Relaxed point defects in USi2 (I41/amd)

Each is one defect in a periodic cell, named by the atoms that it adds and removes. Nearby atoms may have rearranged, and its site needn't be the most stable one. Unless it was free, the lattice is the bulk crystal's, which may come from another functional.

One U vacancy (Si32U15, net moment 2.3 μB), relaxed in r2SCAN:
47
Lattice="-2.0471 -5.9274 -7.1899 5.9274 2.0471 -7.1899 9.7598 -9.7598 -7.1579" pbc="T T T"
Si 11.703 -13.669 -19.12
U 13.65 -11.674 -17.945
Si 11.72 -9.715 -16.754
Si 5.807 -5.771 -15.553
Si 9.687 -13.749 -15.524
Si 9.741 -9.746 -15.524
Si 13.713 -9.645 -15.524
U 7.747 -11.738 -14.366
U 11.687 -11.701 -14.34
U 7.774 -7.781 -14.35
U 11.721 -7.755 -14.337
Si 5.791 -9.789 -13.181
Si 9.744 -9.747 -13.155
Si 5.767 -5.828 -13.209
Si 9.773 -5.801 -13.18
Si 5.831 -7.804 -11.956
Si 5.836 -3.874 -11.964
Si 9.812 -3.822 -11.958
Si 5.795 -11.769 -11.94
Si 9.734 -11.751 -11.946
Si 9.779 -7.767 -11.921
U 3.844 -9.795 -10.761
U 7.78 -9.767 -10.757
U 3.876 -5.869 -10.789
U 7.828 -5.805 -10.76
U 11.775 -5.778 -10.773
Si 1.86 -7.869 -9.588
Si 5.846 -7.803 -9.585
Si 9.767 -7.813 -9.572
Si 1.903 -3.9 -9.601
Si 5.86 -3.868 -9.607
Si 9.827 -3.816 -9.589
Si 3.856 -7.835 -8.366
Si 3.882 -3.903 -8.371
Si 7.848 -3.857 -8.362
Si 7.806 -7.883 -8.332
U 1.907 -5.906 -7.182
U 5.852 -5.854 -7.174
U 5.896 -1.917 -7.21
Si 7.873 -7.821 -5.988
Si -0.119 -3.97 -6.022
Si 3.908 -3.888 -6.004
Si 3.99 0.055 -6.021
Si 3.934 -1.915 -4.773
U 1.94 -3.927 -3.591
U 1.97 0.018 -3.591
Si -0.021 -1.932 -2.432

One Si vacancy (Si31U16, net moment 0.6 μB), relaxed in r2SCAN:
47
Lattice="-2.0471 -5.9274 -7.1899 5.9274 2.0471 -7.1899 9.7598 -9.7598 -7.1579" pbc="T T T"
Si 11.67 -13.667 -19.031
U 13.658 -11.663 -17.948
Si 11.706 -9.714 -16.764
Si 5.824 -5.8 -15.572
Si 9.727 -9.79 -15.524
Si 13.7 -9.706 -15.54
U 7.721 -11.729 -14.363
U 7.775 -7.792 -14.351
U 11.74 -7.771 -14.341
U 15.651 -7.741 -14.336
Si 5.774 -9.784 -13.187
Si 5.843 -5.822 -13.188
Si 9.771 -5.833 -13.157
Si 9.745 -9.726 -13.139
Si 9.709 -11.777 -11.993
Si 5.876 -3.805 -12.006
Si 9.806 -3.823 -11.968
Si 5.792 -11.761 -11.948
Si 5.824 -7.811 -11.949
Si 9.769 -7.774 -11.831
U 3.836 -9.81 -10.764
U 7.786 -9.779 -10.757
U 3.875 -5.858 -10.765
U 11.77 -5.746 -10.791
U 7.82 -5.812 -10.741
Si 1.888 -7.868 -9.598
Si 5.845 -7.812 -9.577
Si 5.848 -3.864 -9.626
Si 9.811 -3.809 -9.596
Si 9.989 -7.778 -9.421
Si 1.696 -3.909 -9.448
Si 7.854 -7.816 -8.372
Si 3.835 -3.897 -8.418
Si 7.827 -3.851 -8.368
Si 3.865 -7.86 -8.337
U 1.939 -5.908 -7.196
U 5.84 -5.86 -7.184
U 1.955 -1.913 -7.168
U 5.894 -1.898 -7.206
Si -0.06 -3.944 -6.218
Si 7.804 -7.828 -5.984
Si 3.916 -3.891 -6.038
Si 3.943 0.068 -6.001
Si 3.952 -1.927 -4.781
U 1.943 -3.915 -3.609
U 1.975 -0.003 -3.622
Si -0.022 -1.969 -2.454
